Relaxed structures from a DFT study of an adlayer of atomic H on Cu(111)

They can include metastable forms and reference structures, such as a clean host or a free molecule. Learned potentials proposed many of the starting structures, and made any amorphous part.

A slab (Cu64H), relaxed in rev-vdW-DF2 with the first 32 atoms held:
65
Lattice="10.2041 0 0 -5.102 8.837 0 0 0 20" pbc="T T F"
Cu 1.276 0.736 6
Cu 3.826 0.736 6
Cu 6.378 0.736 6
Cu 8.929 0.736 6
Cu 0 2.946 6
Cu 2.551 2.946 6
Cu 5.102 2.946 6
Cu 7.653 2.946 6
Cu -1.276 5.155 6
Cu 1.275 5.155 6
Cu 3.826 5.155 6
Cu 6.378 5.155 6
Cu -2.551 7.364 6
Cu 0 7.364 6
Cu 2.551 7.364 6
Cu 5.102 7.364 6
Cu 0 0 8.083
Cu 2.551 0 8.083
Cu 5.102 0 8.083
Cu 7.653 0 8.083
Cu -1.276 2.209 8.083
Cu 1.275 2.209 8.083
Cu 3.826 2.209 8.083
Cu 6.378 2.209 8.083
Cu -2.551 4.418 8.083
Cu 0 4.418 8.083
Cu 2.551 4.418 8.083
Cu 5.102 4.418 8.083
Cu -3.827 6.628 8.083
Cu -1.276 6.628 8.083
Cu 1.276 6.628 8.083
Cu 3.826 6.628 8.083
Cu -0.034 1.493 10.148
Cu 5.07 1.491 10.143
Cu -1.307 3.698 10.143
Cu 1.239 3.698 10.148
Cu -1.309 8.116 10.143
Cu 1.244 8.117 10.14
Cu 2.534 1.48 10.169
Cu 7.602 1.483 10.171
Cu 3.792 3.698 10.15
Cu 6.347 3.7 10.151
Cu -2.583 5.906 10.151
Cu -0.036 5.928 10.172
Cu 2.515 5.906 10.151
Cu 5.069 5.908 10.155
Cu -3.859 8.119 10.15
Cu 3.795 8.12 10.151
Cu 1.232 0.759 12.21
Cu 8.886 0.76 12.209
Cu -0.043 2.969 12.214
Cu 2.509 2.969 12.21
Cu 5.061 2.986 12.199
Cu 7.612 2.97 12.21
Cu -1.32 5.174 12.21
Cu 1.233 5.177 12.209
Cu 3.785 5.176 12.215
Cu 6.338 5.176 12.22
Cu -2.608 7.377 12.199
Cu 2.525 7.378 12.201
Cu 5.061 7.387 12.215
Cu 3.782 0.759 12.264
Cu 6.337 0.762 12.258
Cu -0.044 7.383 12.258
H 5.067 0.018 13.178

A slab (Cu64H), relaxed in rev-vdW-DF2 with the first 32 atoms held:
65
Lattice="10.2041 0 0 -5.102 8.837 0 0 0 20" pbc="T T F"
Cu 1.276 0.736 6
Cu 3.826 0.736 6
Cu 6.378 0.736 6
Cu 8.929 0.736 6
Cu 0 2.946 6
Cu 2.551 2.946 6
Cu 5.102 2.946 6
Cu 7.653 2.946 6
Cu -1.276 5.155 6
Cu 1.275 5.155 6
Cu 3.826 5.155 6
Cu 6.378 5.155 6
Cu -2.551 7.364 6
Cu 0 7.364 6
Cu 2.551 7.364 6
Cu 5.102 7.364 6
Cu 0 0 8.083
Cu 2.551 0 8.083
Cu 5.102 0 8.083
Cu 7.653 0 8.083
Cu -1.276 2.209 8.083
Cu 1.275 2.209 8.083
Cu 3.826 2.209 8.083
Cu 6.378 2.209 8.083
Cu -2.551 4.418 8.083
Cu 0 4.418 8.083
Cu 2.551 4.418 8.083
Cu 5.102 4.418 8.083
Cu -3.827 6.628 8.083
Cu -1.276 6.628 8.083
Cu 1.276 6.628 8.083
Cu 3.826 6.628 8.083
Cu -0.028 1.491 10.142
Cu 2.518 1.491 10.147
Cu 5.071 1.491 10.149
Cu -2.58 5.912 10.149
Cu -0.03 5.908 10.142
Cu 2.523 5.909 10.14
Cu -3.857 8.123 10.147
Cu 1.247 8.12 10.142
Cu 7.626 1.492 10.151
Cu -1.304 3.698 10.151
Cu 1.243 3.72 10.171
Cu 3.795 3.699 10.15
Cu 6.348 3.701 10.154
Cu 5.073 5.913 10.15
Cu -1.289 8.11 10.168
Cu 3.779 8.113 10.171
Cu 1.238 0.761 12.212
Cu 3.789 0.761 12.208
Cu 6.342 0.778 12.198
Cu 8.894 0.763 12.209
Cu -0.038 2.967 12.209
Cu 2.513 2.969 12.208
Cu 5.066 2.968 12.213
Cu 7.619 2.968 12.219
Cu -1.327 5.169 12.198
Cu 3.806 5.169 12.2
Cu 6.342 5.179 12.213
Cu -2.589 7.388 12.208
Cu 5.065 7.389 12.207
Cu 1.237 5.177 12.256
Cu -0.038 7.389 12.262
Cu 2.516 7.391 12.255
H 1.247 6.648 13.178

A slab (Cu64H4), relaxed in rev-vdW-DF2 with the first 32 atoms held:
68
Lattice="10.2041 0 0 -5.102 8.837 0 0 0 20" pbc="T T F"
Cu 1.276 0.736 6
Cu 3.826 0.736 6
Cu 6.378 0.736 6
Cu 8.929 0.736 6
Cu 0 2.946 6
Cu 2.551 2.946 6
Cu 5.102 2.946 6
Cu 7.653 2.946 6
Cu -1.276 5.155 6
Cu 1.275 5.155 6
Cu 3.826 5.155 6
Cu 6.378 5.155 6
Cu -2.551 7.364 6
Cu 0 7.364 6
Cu 2.551 7.364 6
Cu 5.102 7.364 6
Cu 0 0 8.083
Cu 2.551 0 8.083
Cu 5.102 0 8.083
Cu 7.653 0 8.083
Cu -1.276 2.209 8.083
Cu 1.275 2.209 8.083
Cu 3.826 2.209 8.083
Cu 6.378 2.209 8.083
Cu -2.551 4.418 8.083
Cu 0 4.418 8.083
Cu 2.551 4.418 8.083
Cu 5.102 4.418 8.083
Cu -3.827 6.628 8.083
Cu -1.276 6.628 8.083
Cu 1.276 6.628 8.083
Cu 3.826 6.628 8.083
Cu -0.032 1.491 10.139
Cu 2.522 1.49 10.132
Cu 5.07 1.491 10.139
Cu 7.624 1.489 10.132
Cu 1.243 3.7 10.139
Cu 6.346 3.7 10.139
Cu -2.583 5.91 10.139
Cu -0.029 5.908 10.132
Cu 2.519 5.91 10.139
Cu 5.073 5.908 10.132
Cu -1.308 8.119 10.139
Cu 3.795 8.119 10.139
Cu -1.312 3.703 10.207
Cu 3.79 3.703 10.207
Cu -3.863 8.121 10.207
Cu 1.239 8.121 10.207
Cu 3.788 0.759 12.179
Cu 8.89 0.758 12.179
Cu 1.237 5.177 12.179
Cu 6.339 5.177 12.179
Cu 1.235 0.755 12.256
Cu 6.337 0.755 12.255
Cu -0.043 2.97 12.257
Cu 2.514 2.971 12.255
Cu 5.059 2.97 12.257
Cu 7.616 2.971 12.255
Cu -1.316 5.174 12.256
Cu 3.785 5.174 12.255
Cu -2.594 7.388 12.257
Cu -0.037 7.39 12.255
Cu 2.509 7.388 12.257
Cu 5.065 7.39 12.255
H 1.249 2.224 13.158
H 6.349 2.227 13.158
H -1.301 6.642 13.158
H 3.797 6.644 13.16

A slab (Cu64H4), relaxed in rev-vdW-DF2 with the first 32 atoms held:
68
Lattice="10.2041 0 0 -5.102 8.837 0 0 0 20" pbc="T T F"
Cu 1.276 0.736 6
Cu 3.826 0.736 6
Cu 6.378 0.736 6
Cu 8.929 0.736 6
Cu 0 2.946 6
Cu 2.551 2.946 6
Cu 5.102 2.946 6
Cu 7.653 2.946 6
Cu -1.276 5.155 6
Cu 1.275 5.155 6
Cu 3.826 5.155 6
Cu 6.378 5.155 6
Cu -2.551 7.364 6
Cu 0 7.364 6
Cu 2.551 7.364 6
Cu 5.102 7.364 6
Cu 0 0 8.083
Cu 2.551 0 8.083
Cu 5.102 0 8.083
Cu 7.653 0 8.083
Cu -1.276 2.209 8.083
Cu 1.275 2.209 8.083
Cu 3.826 2.209 8.083
Cu 6.378 2.209 8.083
Cu -2.551 4.418 8.083
Cu 0 4.418 8.083
Cu 2.551 4.418 8.083
Cu 5.102 4.418 8.083
Cu -3.827 6.628 8.083
Cu -1.276 6.628 8.083
Cu 1.276 6.628 8.083
Cu 3.826 6.628 8.083
Cu 2.514 1.494 10.146
Cu 5.065 5.913 10.146
Cu -0.043 1.504 10.151
Cu 5.074 1.485 10.153
Cu 7.617 1.494 10.155
Cu -1.329 3.713 10.151
Cu 1.227 3.703 10.15
Cu 3.804 3.695 10.163
Cu 6.353 3.7 10.153
Cu -2.578 5.903 10.153
Cu -0.036 5.912 10.155
Cu 2.509 5.923 10.15
Cu -3.849 8.114 10.163
Cu -1.3 8.118 10.153
Cu 1.222 8.132 10.151
Cu 3.778 8.122 10.151
Cu 8.915 0.744 12.192
Cu 1.226 0.767 12.213
Cu 3.743 0.785 12.189
Cu -0.048 2.974 12.243
Cu 2.5 2.973 12.213
Cu 1.263 5.163 12.192
Cu 3.777 5.186 12.213
Cu 6.294 5.204 12.188
Cu 2.502 7.393 12.243
Cu 5.051 7.392 12.213
Cu 6.33 0.762 12.292
Cu 5.046 2.978 12.252
Cu 7.608 2.975 12.291
Cu -1.323 5.18 12.293
Cu -2.607 7.397 12.252
Cu -0.046 7.393 12.291
H 6.327 2.239 13.181
H -1.314 3.705 13.193
H -1.327 6.658 13.181
H 1.237 8.123 13.193

A slab (Cu64H4), relaxed in rev-vdW-DF2 with the first 32 atoms held:
68
Lattice="10.2041 0 0 -5.102 8.837 0 0 0 20" pbc="T T F"
Cu 1.276 0.736 6
Cu 3.826 0.736 6
Cu 6.378 0.736 6
Cu 8.929 0.736 6
Cu 0 2.946 6
Cu 2.551 2.946 6
Cu 5.102 2.946 6
Cu 7.653 2.946 6
Cu -1.276 5.155 6
Cu 1.275 5.155 6
Cu 3.826 5.155 6
Cu 6.378 5.155 6
Cu -2.551 7.364 6
Cu 0 7.364 6
Cu 2.551 7.364 6
Cu 5.102 7.364 6
Cu 0 0 8.083
Cu 2.551 0 8.083
Cu 5.102 0 8.083
Cu 7.653 0 8.083
Cu -1.276 2.209 8.083
Cu 1.275 2.209 8.083
Cu 3.826 2.209 8.083
Cu 6.378 2.209 8.083
Cu -2.551 4.418 8.083
Cu 0 4.418 8.083
Cu 2.551 4.418 8.083
Cu 5.102 4.418 8.083
Cu -3.827 6.628 8.083
Cu -1.276 6.628 8.083
Cu 1.276 6.628 8.083
Cu 3.826 6.628 8.083
Cu 2.516 1.479 10.145
Cu 5.071 1.494 10.142
Cu 7.622 1.491 10.138
Cu 1.246 3.699 10.142
Cu 6.344 3.698 10.142
Cu -0.029 5.908 10.139
Cu 2.521 5.909 10.142
Cu 5.079 5.919 10.145
Cu -0.023 1.478 10.15
Cu -1.297 3.711 10.187
Cu 3.778 3.711 10.185
Cu -2.587 5.921 10.154
Cu -3.857 8.118 10.181
Cu -1.319 8.117 10.154
Cu 1.24 8.105 10.187
Cu 3.81 8.118 10.15
Cu 3.821 0.78 12.183
Cu 6.337 0.765 12.214
Cu 8.851 0.782 12.188
Cu 2.515 2.973 12.25
Cu 5.063 2.969 12.217
Cu 7.608 2.967 12.214
Cu 6.337 5.138 12.183
Cu 1.237 5.178 12.183
Cu 3.785 5.173 12.25
Cu 1.234 0.755 12.303
Cu -0.048 2.972 12.251
Cu -1.318 5.178 12.26
Cu -2.593 7.389 12.318
Cu -0.041 7.389 12.26
Cu 2.505 7.393 12.251
Cu 5.066 7.391 12.303
H 1.247 2.249 13.163
H -1.287 6.635 13.2
H 3.778 6.633 13.163
H -3.879 8.131 13.236

A slab (Cu64H4), relaxed in rev-vdW-DF2 with the first 32 atoms held:
68
Lattice="10.2041 0 0 -5.102 8.837 0 0 0 20" pbc="T T F"
Cu 1.276 0.736 6
Cu 3.826 0.736 6
Cu 6.378 0.736 6
Cu 8.929 0.736 6
Cu 0 2.946 6
Cu 2.551 2.946 6
Cu 5.102 2.946 6
Cu 7.653 2.946 6
Cu -1.276 5.155 6
Cu 1.275 5.155 6
Cu 3.826 5.155 6
Cu 6.378 5.155 6
Cu -2.551 7.364 6
Cu 0 7.364 6
Cu 2.551 7.364 6
Cu 5.102 7.364 6
Cu 0 0 8.083
Cu 2.551 0 8.083
Cu 5.102 0 8.083
Cu 7.653 0 8.083
Cu -1.276 2.209 8.083
Cu 1.275 2.209 8.083
Cu 3.826 2.209 8.083
Cu 6.378 2.209 8.083
Cu -2.551 4.418 8.083
Cu 0 4.418 8.083
Cu 2.551 4.418 8.083
Cu 5.102 4.418 8.083
Cu -3.827 6.628 8.083
Cu -1.276 6.628 8.083
Cu 1.276 6.628 8.083
Cu 3.826 6.628 8.083
Cu -0.023 1.486 10.134
Cu 2.53 1.484 10.134
Cu 7.63 1.474 10.144
Cu 1.252 3.694 10.134
Cu 6.361 3.697 10.138
Cu -2.573 5.896 10.138
Cu -0.014 5.909 10.144
Cu 5.084 5.901 10.141
Cu 5.093 1.477 10.153
Cu -1.297 3.693 10.201
Cu 3.801 3.676 10.186
Cu 2.527 5.913 10.156
Cu -3.835 8.123 10.186
Cu -1.284 8.104 10.153
Cu 1.238 8.121 10.159
Cu 3.794 8.108 10.156
Cu 8.923 0.742 12.181
Cu 3.783 0.76 12.171
Cu 7.631 2.963 12.246
Cu -1.303 5.162 12.246
Cu 1.266 5.154 12.181
Cu 3.803 5.174 12.21
Cu 6.336 5.177 12.193
Cu 5.072 7.372 12.21
Cu 1.248 0.747 12.262
Cu 6.352 0.743 12.312
Cu -0.025 2.958 12.265
Cu 2.527 2.962 12.262
Cu 5.071 2.963 12.255
Cu -2.583 7.38 12.255
Cu -0.02 7.38 12.312
Cu 2.524 7.378 12.259
H 1.258 2.218 13.186
H 6.368 2.243 13.167
H -1.311 6.616 13.167
H 1.267 8.104 13.226

A slab (Cu64H6), relaxed in rev-vdW-DF2 with the first 32 atoms held:
70
Lattice="10.2041 0 0 -5.102 8.837 0 0 0 20" pbc="T T F"
Cu 1.276 0.736 6
Cu 3.826 0.736 6
Cu 6.378 0.736 6
Cu 8.929 0.736 6
Cu 0 2.946 6
Cu 2.551 2.946 6
Cu 5.102 2.946 6
Cu 7.653 2.946 6
Cu -1.276 5.155 6
Cu 1.275 5.155 6
Cu 3.826 5.155 6
Cu 6.378 5.155 6
Cu -2.551 7.364 6
Cu 0 7.364 6
Cu 2.551 7.364 6
Cu 5.102 7.364 6
Cu 0 0 8.083
Cu 2.551 0 8.083
Cu 5.102 0 8.083
Cu 7.653 0 8.083
Cu -1.276 2.209 8.083
Cu 1.275 2.209 8.083
Cu 3.826 2.209 8.083
Cu 6.378 2.209 8.083
Cu -2.551 4.418 8.083
Cu 0 4.418 8.083
Cu 2.551 4.418 8.083
Cu 5.102 4.418 8.083
Cu -3.827 6.628 8.083
Cu -1.276 6.628 8.083
Cu 1.276 6.628 8.083
Cu 3.826 6.628 8.083
Cu -0.022 1.483 10.144
Cu 2.513 1.482 10.141
Cu 5.08 1.483 10.144
Cu 7.615 1.482 10.141
Cu 1.244 3.702 10.133
Cu 6.346 3.702 10.133
Cu -0.024 5.918 10.144
Cu 5.078 5.918 10.144
Cu -1.313 3.701 10.199
Cu 3.789 3.701 10.199
Cu -2.586 5.919 10.151
Cu 2.516 5.919 10.151
Cu -3.859 8.121 10.178
Cu -1.306 8.111 10.164
Cu 1.243 8.121 10.178
Cu 3.796 8.111 10.164
Cu 3.783 0.784 12.165
Cu 8.885 0.784 12.165
Cu -1.318 5.178 12.248
Cu 1.234 5.159 12.174
Cu 3.784 5.178 12.248
Cu 6.336 5.159 12.174
Cu 1.231 0.757 12.313
Cu 6.333 0.757 12.313
Cu -0.046 2.973 12.251
Cu 2.51 2.973 12.251
Cu 5.056 2.973 12.251
Cu 7.612 2.973 12.251
Cu -2.6 7.393 12.307
Cu -0.039 7.392 12.309
Cu 2.502 7.393 12.307
Cu 5.063 7.392 12.309
H 1.244 2.254 13.176
H 6.346 2.254 13.176
H -1.308 6.622 13.189
H 3.794 6.622 13.189
H -3.882 8.13 13.24
H 1.22 8.13 13.24

A slab (Cu64H6), relaxed in rev-vdW-DF2 with the first 32 atoms held:
70
Lattice="10.2041 0 0 -5.102 8.837 0 0 0 20" pbc="T T F"
Cu 1.276 0.736 6
Cu 3.826 0.736 6
Cu 6.378 0.736 6
Cu 8.929 0.736 6
Cu 0 2.946 6
Cu 2.551 2.946 6
Cu 5.102 2.946 6
Cu 7.653 2.946 6
Cu -1.276 5.155 6
Cu 1.275 5.155 6
Cu 3.826 5.155 6
Cu 6.378 5.155 6
Cu -2.551 7.364 6
Cu 0 7.364 6
Cu 2.551 7.364 6
Cu 5.102 7.364 6
Cu 0 0 8.083
Cu 2.551 0 8.083
Cu 5.102 0 8.083
Cu 7.653 0 8.083
Cu -1.276 2.209 8.083
Cu 1.275 2.209 8.083
Cu 3.826 2.209 8.083
Cu 6.378 2.209 8.083
Cu -2.551 4.418 8.083
Cu 0 4.418 8.083
Cu 2.551 4.418 8.083
Cu 5.102 4.418 8.083
Cu -3.827 6.628 8.083
Cu -1.276 6.628 8.083
Cu 1.276 6.628 8.083
Cu 3.826 6.628 8.083
Cu -0.038 1.497 10.148
Cu 2.525 1.498 10.142
Cu -2.577 5.902 10.143
Cu 5.067 5.902 10.142
Cu -1.298 8.118 10.143
Cu 3.787 8.122 10.148
Cu 5.077 1.496 10.165
Cu 7.617 1.494 10.164
Cu -1.292 3.713 10.158
Cu 1.245 3.689 10.164
Cu 3.775 3.712 10.155
Cu 6.345 3.693 10.165
Cu -0.038 5.913 10.159
Cu 2.53 5.915 10.164
Cu -3.861 8.121 10.196
Cu 1.241 8.1 10.157
Cu 1.23 0.759 12.248
Cu 3.779 0.76 12.179
Cu 8.887 0.761 12.184
Cu 5.056 2.973 12.247
Cu 1.232 5.181 12.16
Cu 6.334 5.185 12.179
Cu -2.596 7.391 12.25
Cu 5.06 7.394 12.248
Cu 6.336 0.768 12.251
Cu -0.049 2.976 12.305
Cu 2.512 2.975 12.314
Cu 7.606 2.967 12.25
Cu -1.32 5.182 12.312
Cu 3.782 5.175 12.314
Cu -0.045 7.39 12.311
Cu 2.501 7.393 12.305
H 1.242 2.2 13.191
H -1.36 3.701 13.204
H 3.802 3.697 13.223
H -1.334 6.662 13.21
H 3.818 6.662 13.191
H 1.218 8.166 13.204

A slab (Cu64H6), relaxed in rev-vdW-DF2 with the first 32 atoms held:
70
Lattice="10.2041 0 0 -5.102 8.837 0 0 0 20" pbc="T T F"
Cu 1.276 0.736 6
Cu 3.826 0.736 6
Cu 6.378 0.736 6
Cu 8.929 0.736 6
Cu 0 2.946 6
Cu 2.551 2.946 6
Cu 5.102 2.946 6
Cu 7.653 2.946 6
Cu -1.276 5.155 6
Cu 1.275 5.155 6
Cu 3.826 5.155 6
Cu 6.378 5.155 6
Cu -2.551 7.364 6
Cu 0 7.364 6
Cu 2.551 7.364 6
Cu 5.102 7.364 6
Cu 0 0 8.083
Cu 2.551 0 8.083
Cu 5.102 0 8.083
Cu 7.653 0 8.083
Cu -1.276 2.209 8.083
Cu 1.275 2.209 8.083
Cu 3.826 2.209 8.083
Cu 6.378 2.209 8.083
Cu -2.551 4.418 8.083
Cu 0 4.418 8.083
Cu 2.551 4.418 8.083
Cu 5.102 4.418 8.083
Cu -3.827 6.628 8.083
Cu -1.276 6.628 8.083
Cu 1.276 6.628 8.083
Cu 3.826 6.628 8.083
Cu -0.029 1.495 10.145
Cu 2.531 1.496 10.146
Cu -2.567 5.892 10.143
Cu 5.073 5.897 10.148
Cu -1.287 8.107 10.146
Cu 3.794 8.111 10.149
Cu 5.088 1.49 10.165
Cu 7.631 1.486 10.155
Cu -1.297 3.696 10.171
Cu 1.254 3.689 10.158
Cu 3.803 3.677 10.157
Cu 6.357 3.692 10.161
Cu -0.024 5.903 10.152
Cu 2.536 5.906 10.158
Cu -3.836 8.125 10.175
Cu 1.234 8.122 10.152
Cu 1.245 0.749 12.25
Cu 3.78 0.741 12.165
Cu 8.92 0.722 12.18
Cu 1.262 5.181 12.172
Cu 6.331 5.204 12.179
Cu -2.588 7.383 12.245
Cu 2.524 7.38 12.243
Cu 5.069 7.378 12.204
Cu 6.351 0.749 12.297
Cu -0.028 2.961 12.301
Cu 2.525 2.963 12.314
Cu 5.066 2.967 12.303
Cu 7.627 2.962 12.29
Cu -1.304 5.169 12.294
Cu 3.799 5.173 12.251
Cu -0.025 7.382 12.301
H 1.255 2.194 13.205
H 6.365 2.22 13.198
H -1.319 3.703 13.209
H 3.788 3.733 13.217
H -1.315 6.646 13.184
H 1.262 8.111 13.198

A slab (Cu64H6), relaxed in rev-vdW-DF2 with the first 32 atoms held:
70
Lattice="10.2041 0 0 -5.102 8.837 0 0 0 20" pbc="T T F"
Cu 1.276 0.736 6
Cu 3.826 0.736 6
Cu 6.378 0.736 6
Cu 8.929 0.736 6
Cu 0 2.946 6
Cu 2.551 2.946 6
Cu 5.102 2.946 6
Cu 7.653 2.946 6
Cu -1.276 5.155 6
Cu 1.275 5.155 6
Cu 3.826 5.155 6
Cu 6.378 5.155 6
Cu -2.551 7.364 6
Cu 0 7.364 6
Cu 2.551 7.364 6
Cu 5.102 7.364 6
Cu 0 0 8.083
Cu 2.551 0 8.083
Cu 5.102 0 8.083
Cu 7.653 0 8.083
Cu -1.276 2.209 8.083
Cu 1.275 2.209 8.083
Cu 3.826 2.209 8.083
Cu 6.378 2.209 8.083
Cu -2.551 4.418 8.083
Cu 0 4.418 8.083
Cu 2.551 4.418 8.083
Cu 5.102 4.418 8.083
Cu -3.827 6.628 8.083
Cu -1.276 6.628 8.083
Cu 1.276 6.628 8.083
Cu 3.826 6.628 8.083
Cu 5.066 1.503 10.144
Cu -1.288 3.69 10.133
Cu 2.527 5.898 10.149
Cu -1.319 8.118 10.144
Cu 3.809 8.118 10.149
Cu -0.025 1.495 10.163
Cu 2.534 1.483 10.179
Cu 7.605 1.493 10.174
Cu 1.244 3.693 10.163
Cu 3.777 3.71 10.151
Cu 6.349 3.697 10.161
Cu -2.578 5.909 10.161
Cu -0.041 5.924 10.174
Cu 5.069 5.91 10.16
Cu -3.875 8.13 10.151
Cu 1.26 8.11 10.151
Cu 3.814 0.744 12.235
Cu 8.852 0.759 12.181
Cu 5.058 2.991 12.228
Cu 1.217 5.211 12.181
Cu 6.349 5.172 12.192
Cu -2.612 7.38 12.228
Cu 2.52 7.383 12.237
Cu 1.23 0.76 12.298
Cu 6.338 0.768 12.259
Cu -0.048 2.974 12.309
Cu 2.508 2.974 12.298
Cu 7.61 2.968 12.258
Cu -1.316 5.181 12.258
Cu 3.781 5.179 12.307
Cu -0.047 7.383 12.259
Cu 5.059 7.392 12.307
H 5.071 0.018 13.177
H 1.247 2.226 13.212
H -1.345 3.723 13.195
H 3.795 3.699 13.198
H 3.777 6.657 13.205
H -3.856 8.12 13.198

A slab (Cu64H8), relaxed in rev-vdW-DF2 with the first 32 atoms held:
72
Lattice="10.2041 0 0 -5.102 8.837 0 0 0 20" pbc="T T F"
Cu 1.276 0.736 6
Cu 3.826 0.736 6
Cu 6.378 0.736 6
Cu 8.929 0.736 6
Cu 0 2.946 6
Cu 2.551 2.946 6
Cu 5.102 2.946 6
Cu 7.653 2.946 6
Cu -1.276 5.155 6
Cu 1.275 5.155 6
Cu 3.826 5.155 6
Cu 6.378 5.155 6
Cu -2.551 7.364 6
Cu 0 7.364 6
Cu 2.551 7.364 6
Cu 5.102 7.364 6
Cu 0 0 8.083
Cu 2.551 0 8.083
Cu 5.102 0 8.083
Cu 7.653 0 8.083
Cu -1.276 2.209 8.083
Cu 1.275 2.209 8.083
Cu 3.826 2.209 8.083
Cu 6.378 2.209 8.083
Cu -2.551 4.418 8.083
Cu 0 4.418 8.083
Cu 2.551 4.418 8.083
Cu 5.102 4.418 8.083
Cu -3.827 6.628 8.083
Cu -1.276 6.628 8.083
Cu 1.276 6.628 8.083
Cu 3.826 6.628 8.083
Cu 2.518 1.492 10.15
Cu 7.62 1.492 10.149
Cu -0.033 5.911 10.149
Cu 5.069 5.91 10.149
Cu -0.024 1.492 10.154
Cu 5.078 1.492 10.154
Cu -1.306 3.7 10.171
Cu 1.247 3.694 10.154
Cu 3.795 3.7 10.171
Cu 6.349 3.694 10.154
Cu -2.575 5.91 10.154
Cu 2.526 5.91 10.154
Cu -3.857 8.118 10.171
Cu -1.304 8.113 10.154
Cu 1.244 8.119 10.171
Cu 3.798 8.113 10.153
Cu 3.782 0.763 12.158
Cu 8.885 0.762 12.158
Cu 1.231 5.181 12.158
Cu 6.333 5.18 12.158
Cu 1.232 0.76 12.302
Cu 6.335 0.76 12.302
Cu -0.045 2.972 12.294
Cu 2.51 2.973 12.302
Cu 5.054 2.974 12.294
Cu 7.611 2.972 12.301
Cu -1.32 5.178 12.302
Cu 3.783 5.179 12.302
Cu -2.597 7.391 12.294
Cu -0.042 7.391 12.302
Cu 2.504 7.391 12.294
Cu 5.06 7.39 12.301
H 1.242 2.23 13.207
H 6.344 2.229 13.206
H -1.329 3.714 13.217
H 3.773 3.711 13.219
H -1.31 6.648 13.208
H 3.793 6.648 13.208
H -3.88 8.132 13.219
H 1.221 8.133 13.219

A slab (Cu64H8), relaxed in rev-vdW-DF2 with the first 32 atoms held:
72
Lattice="10.2041 0 0 -5.102 8.837 0 0 0 20" pbc="T T F"
Cu 1.276 0.736 6
Cu 3.826 0.736 6
Cu 6.378 0.736 6
Cu 8.929 0.736 6
Cu 0 2.946 6
Cu 2.551 2.946 6
Cu 5.102 2.946 6
Cu 7.653 2.946 6
Cu -1.276 5.155 6
Cu 1.275 5.155 6
Cu 3.826 5.155 6
Cu 6.378 5.155 6
Cu -2.551 7.364 6
Cu 0 7.364 6
Cu 2.551 7.364 6
Cu 5.102 7.364 6
Cu 0 0 8.083
Cu 2.551 0 8.083
Cu 5.102 0 8.083
Cu 7.653 0 8.083
Cu -1.276 2.209 8.083
Cu 1.275 2.209 8.083
Cu 3.826 2.209 8.083
Cu 6.378 2.209 8.083
Cu -2.551 4.418 8.083
Cu 0 4.418 8.083
Cu 2.551 4.418 8.083
Cu 5.102 4.418 8.083
Cu -3.827 6.628 8.083
Cu -1.276 6.628 8.083
Cu 1.276 6.628 8.083
Cu 3.826 6.628 8.083
Cu -0.033 1.503 10.141
Cu -2.574 5.899 10.14
Cu -1.293 8.117 10.14
Cu 3.784 8.114 10.141
Cu 2.507 1.487 10.156
Cu 5.078 1.492 10.152
Cu 7.634 1.484 10.171
Cu -1.307 3.701 10.176
Cu 1.249 3.694 10.152
Cu 3.8 3.698 10.166
Cu 6.349 3.694 10.152
Cu -0.035 5.912 10.155
Cu 2.528 5.909 10.152
Cu 5.068 5.923 10.156
Cu -3.86 8.12 10.195
Cu 1.244 8.119 10.176
Cu 3.766 0.747 12.161
Cu 8.903 0.751 12.197
Cu 1.234 5.179 12.156
Cu 6.339 5.203 12.161
Cu -2.578 7.38 12.228
Cu 1.24 0.767 12.326
Cu 6.337 0.758 12.299
Cu -0.038 3 12.285
Cu 2.523 2.97 12.293
Cu 5.064 2.968 12.289
Cu 7.615 2.971 12.299
Cu -1.318 5.181 12.311
Cu 3.792 5.167 12.293
Cu -0.044 7.389 12.311
Cu 2.485 7.371 12.285
Cu 5.058 7.381 12.327
H 10.146 0.034 13.177
H 6.343 2.23 13.207
H 1.273 2.27 13.198
H -1.332 3.714 13.221
H 3.79 3.703 13.213
H 3.773 6.6 13.198
H -1.331 6.66 13.208
H 1.22 8.134 13.22

A slab (Cu64H8), relaxed in rev-vdW-DF2 with the first 32 atoms held:
72
Lattice="10.2041 0 0 -5.102 8.837 0 0 0 20" pbc="T T F"
Cu 1.276 0.736 6
Cu 3.826 0.736 6
Cu 6.378 0.736 6
Cu 8.929 0.736 6
Cu 0 2.946 6
Cu 2.551 2.946 6
Cu 5.102 2.946 6
Cu 7.653 2.946 6
Cu -1.276 5.155 6
Cu 1.275 5.155 6
Cu 3.826 5.155 6
Cu 6.378 5.155 6
Cu -2.551 7.364 6
Cu 0 7.364 6
Cu 2.551 7.364 6
Cu 5.102 7.364 6
Cu 0 0 8.083
Cu 2.551 0 8.083
Cu 5.102 0 8.083
Cu 7.653 0 8.083
Cu -1.276 2.209 8.083
Cu 1.275 2.209 8.083
Cu 3.826 2.209 8.083
Cu 6.378 2.209 8.083
Cu -2.551 4.418 8.083
Cu 0 4.418 8.083
Cu 2.551 4.418 8.083
Cu 5.102 4.418 8.083
Cu -3.827 6.628 8.083
Cu -1.276 6.628 8.083
Cu 1.276 6.628 8.083
Cu 3.826 6.628 8.083
Cu 7.612 1.497 10.15
Cu 3.785 3.706 10.15
Cu -0.041 5.915 10.15
Cu -3.868 8.124 10.15
Cu -0.025 1.476 10.155
Cu 2.542 1.478 10.175
Cu 5.087 1.493 10.154
Cu -1.284 3.687 10.175
Cu 1.26 3.702 10.155
Cu 6.352 3.685 10.154
Cu -2.567 5.911 10.155
Cu 2.526 5.895 10.155
Cu 5.093 5.896 10.175
Cu -1.301 8.104 10.155
Cu 1.267 8.106 10.175
Cu 3.811 8.121 10.155
Cu 3.82 0.74 12.223
Cu 8.853 0.78 12.209
Cu -0.007 2.95 12.223
Cu 5.026 2.989 12.209
Cu 1.2 5.199 12.209
Cu 6.371 5.159 12.223
Cu -2.627 7.408 12.209
Cu 2.544 7.368 12.223
Cu 1.235 0.756 12.302
Cu 6.34 0.762 12.302
Cu 2.514 2.971 12.302
Cu 7.613 2.965 12.302
Cu -1.313 5.18 12.302
Cu 3.786 5.175 12.302
Cu -0.04 7.384 12.302
Cu 5.065 7.389 12.302
H 5.063 0.023 13.207
H 7.618 1.493 13.213
H 1.236 2.232 13.207
H 3.792 3.702 13.213
H 7.614 4.441 13.207
H -0.035 5.911 13.213
H 3.787 6.65 13.207
H -3.861 8.121 13.213
